Relaxed structures: Hf2Ir5Pt

One point defect at a time was put into Hf2Ir5Pt: Ir vacancy (site 1 of 3); Ir vacancy (site 3 of 3); H interstitial. The perfect cell has 32 atoms. Its lattice was held, and the atoms relaxed.

Hf2Ir5Pt (Pbam), relaxed in r2SCAN:
{"group": "Pbam", "cell": {"a": 5.576, "b": 11.165, "c": 3.96}, "sites": [["Hf", "4g", 0.2457, 0.1268, 0], ["Ir", "2b", 0, 0, 0.5], ["Ir", "4g", 0.2495, 0.3742, 0], ["Ir", "4h", 0.0021, 0.7515, 0.5], ["Pt", "2d", 0, 0.5, 0.5]]}

Hf2Ir5Pt (Pbam), relaxed in PBEsol:
{"group": "Pbam", "cell": {"a": 5.551, "b": 11.112, "c": 3.94}, "sites": [["Hf", "4g", 0.2462, 0.1267, 0], ["Ir", "2b", 0, 0, 0.5], ["Ir", "4g", 0.2499, 0.3742, 0], ["Ir", "4h", 0.0019, 0.7515, 0.5], ["Pt", "2d", 0, 0.5, 0.5]]}

A neutral Ir vacancy (site 1 of 3) in Hf2Ir5Pt (Pbam), 32-atom cell, relaxed in r2SCAN:
{"group": "C2/m", "cell": {"a": 11.153, "b": 7.92, "c": 11.165, "beta": 90.0}, "sites": [["Hf", "8j", 0.1182, 0.2437, 0.1238], ["Hf", "8j", 0.128, 0.2512, 0.626], ["Ir", "2b", 0, 0.5, 0], ["Ir", "4i", 0.001, 0.5, 0.7517], ["Ir", "4i", 0.0054, 0, 0.7495], ["Ir", "4i", 0.2468, 0.5, 0.2489], ["Ir", "4i", 0.248, 0, 0.2494], ["Ir", "4i", 0.2498, 0.5, 0.4995], ["Ir", "8j", 0.1245, 0.2494, 0.3727], ["Ir", "8j", 0.128, 0.2473, 0.8727], ["Pt", "2c", 0, 0, 0.5], ["Pt", "2d", 0, 0.5, 0.5], ["Pt", "4i", 0.2492, 0.5, 0.0027]]}

A neutral Ir vacancy (site 1 of 3) in Hf2Ir5Pt (Pbam), 32-atom cell, relaxed in PBEsol:
{"group": "C2/m", "cell": {"a": 11.102, "b": 7.88, "c": 11.112, "beta": 90.0}, "sites": [["Hf", "8j", 0.1179, 0.243, 0.1232], ["Hf", "8j", 0.1279, 0.2511, 0.6258], ["Ir", "2b", 0, 0.5, 0], ["Ir", "4i", 0.0012, 0.5, 0.7518], ["Ir", "4i", 0.0056, 0, 0.7495], ["Ir", "4i", 0.2465, 0.5, 0.2489], ["Ir", "4i", 0.2475, 0, 0.2497], ["Ir", "4i", 0.2498, 0.5, 0.4996], ["Ir", "8j", 0.1244, 0.2496, 0.3725], ["Ir", "8j", 0.1286, 0.2479, 0.8724], ["Pt", "2c", 0, 0, 0.5], ["Pt", "2d", 0, 0.5, 0.5], ["Pt", "4i", 0.2489, 0.5, 0.003]]}

A neutral Ir vacancy (site 3 of 3) in Hf2Ir5Pt (Pbam), 32-atom cell, relaxed in r2SCAN:
31
Lattice="-5.5764 0 -3.96 5.5764 0 -3.96 0 -11.1648 0" pbc="T T T"
Ir -0.01 -8.414 -5.94
Ir 2.777 -8.36 -5.94
Pt -0.04 -5.584 -5.94
Ir 2.765 -5.555 -5.94
Pt -2.769 -0.017 -5.94
Ir 0.056 -0.003 -5.94
Ir -1.392 -9.767 -3.959
Ir 4.184 -9.767 -3.961
Hf -4.195 -9.741 -3.975
Ir -4.191 -6.98 -3.954
Hf -1.426 -7.004 -3.955
Ir 1.386 -6.98 -3.966
Hf 4.15 -7.004 -3.965
Ir -1.434 -4.194 -3.978
Hf 1.361 -4.134 -4.01
Hf -1.312 -1.453 -4.02
Ir 1.43 -1.391 -3.988
Hf 1.381 -9.741 -3.945
Ir 4.142 -4.194 -3.942
Hf -4.216 -4.134 -3.909
Hf 4.265 -1.453 -3.9
Ir -4.146 -1.391 -3.932
Ir -0.01 -8.387 -1.98
Ir 2.776 -8.353 -1.98
Pt -0.006 -5.58 -1.98
Ir 2.77 -5.556 -1.98
Ir -2.754 -2.754 -1.98
Ir 0.012 -2.773 -1.98
Ir 2.77 -2.842 -1.98
Pt -2.761 -0.017 -1.98
Ir 0.002 -0.007 -1.98

A neutral Ir vacancy (site 3 of 3) in Hf2Ir5Pt (Pbam), 32-atom cell, relaxed in PBEsol:
31
Lattice="-5.5508 0 -3.9399 5.5508 0 -3.9399 0 -11.1117 0" pbc="T T T"
Ir -0.009 -8.371 -5.91
Ir 2.766 -8.319 -5.91
Pt -0.045 -5.56 -5.91
Ir 2.748 -5.532 -5.91
Pt -2.752 -0.014 -5.91
Ir 0.057 0 -5.91
Hf -4.172 -9.698 -3.953
Ir -1.435 -4.176 -3.954
Hf 1.347 -4.112 -3.995
Hf -1.303 -1.448 -4.004
Ir 1.428 -1.383 -3.965
Ir -1.381 -9.721 -3.938
Hf 1.379 -9.698 -3.927
Ir 4.169 -9.721 -3.941
Hf -1.418 -6.969 -3.935
Hf 4.132 -6.969 -3.945
Ir -4.172 -6.947 -3.935
Ir 1.379 -6.947 -3.945
Ir 4.116 -4.176 -3.926
Hf -4.204 -4.112 -3.885
Ir -4.122 -1.383 -3.915
Hf 4.247 -1.448 -3.876
Ir -0.009 -8.348 -1.97
Ir 2.764 -8.314 -1.97
Pt -0.008 -5.552 -1.97
Ir 2.752 -5.53 -1.97
Ir 0.011 -2.759 -1.97
Ir 2.754 -2.83 -1.97
Ir -2.74 -2.741 -1.97
Pt -2.745 -0.018 -1.97
Ir 0.005 -0.008 -1.97

A neutral H interstitial in Hf2Ir5Pt (Pbam), 32-atom cell, relaxed in r2SCAN:
33
Lattice="-5.5764 0 -3.96 5.5764 0 -3.96 0 -11.1648 0" pbc="T T T"
Ir -2.801 -8.36 -5.88
Ir -0.011 -8.394 -5.88
Ir 2.747 -8.344 -5.88
Ir -2.789 -5.585 -5.88
Pt 0.002 -5.585 -5.88
Ir 2.789 -5.585 -5.88
Ir -2.776 -2.818 -5.88
Ir 0.014 -2.784 -5.88
Ir 2.801 -2.821 -5.88
Pt -2.787 -0.01 -5.88
Ir -0.002 -0.011 -5.88
Pt 2.769 -0.038 -5.88
Hf -4.208 -9.761 -3.9
Ir -1.4 -9.777 -3.923
Hf 1.368 -9.761 -3.9
Ir 4.176 -9.777 -3.877
Ir -4.185 -6.99 -3.9
Hf -1.42 -6.988 -3.914
Ir 1.391 -6.99 -3.9
Hf 4.156 -6.988 -3.886
Hf -4.157 -4.173 -3.9
Ir -1.39 -4.187 -3.9
Hf 1.419 -4.173 -3.9
Ir 4.187 -4.187 -3.9
Ir -4.178 -1.414 -3.901
Hf -1.369 -1.437 -3.906
Ir 1.398 -1.414 -3.898
Hf 4.207 -1.437 -3.894
H -1.387 -9.505 -1.92
Ir 0.017 -8.371 -1.92
Pt 0 -5.584 -1.92
Ir 0.013 -2.785 -1.92
Ir 0.011 -0.031 -1.92

A neutral H interstitial in Hf2Ir5Pt (Pbam), 32-atom cell, relaxed in PBEsol:
33
Lattice="-5.5508 0 -3.9399 5.5508 0 -3.9399 0 -11.1117 0" pbc="T T T"
Ir -0.011 -8.352 -5.85
Ir -2.788 -8.318 -5.85
Ir 2.737 -8.302 -5.85
Ir -2.777 -5.557 -5.85
Pt 0.002 -5.557 -5.85
Ir 2.776 -5.557 -5.85
Ir -2.764 -2.803 -5.85
Ir 0.013 -2.769 -5.85
Ir 2.787 -2.806 -5.85
Pt -2.776 -0.008 -5.85
Ir -0.003 -0.009 -5.85
Pt 2.753 -0.036 -5.85
Hf -4.187 -9.712 -3.88
Ir -1.394 -9.726 -3.906
Hf 1.363 -9.712 -3.88
Ir 4.157 -9.726 -3.855
Ir -4.165 -6.955 -3.88
Hf -1.412 -6.953 -3.892
Ir 1.386 -6.955 -3.88
Hf 4.138 -6.953 -3.869
Hf -4.14 -4.153 -3.88
Ir -1.386 -4.164 -3.881
Hf 1.41 -4.153 -3.88
Ir 4.165 -4.164 -3.88
Ir -4.162 -1.406 -3.882
Hf -1.366 -1.426 -3.886
Ir 1.389 -1.406 -3.879
Hf 4.185 -1.426 -3.874
H -1.357 -9.537 -1.91
Ir 0.016 -8.326 -1.91
Pt -0.001 -5.555 -1.91
Ir 0.012 -2.77 -1.91
Ir 0.011 -0.029 -1.91
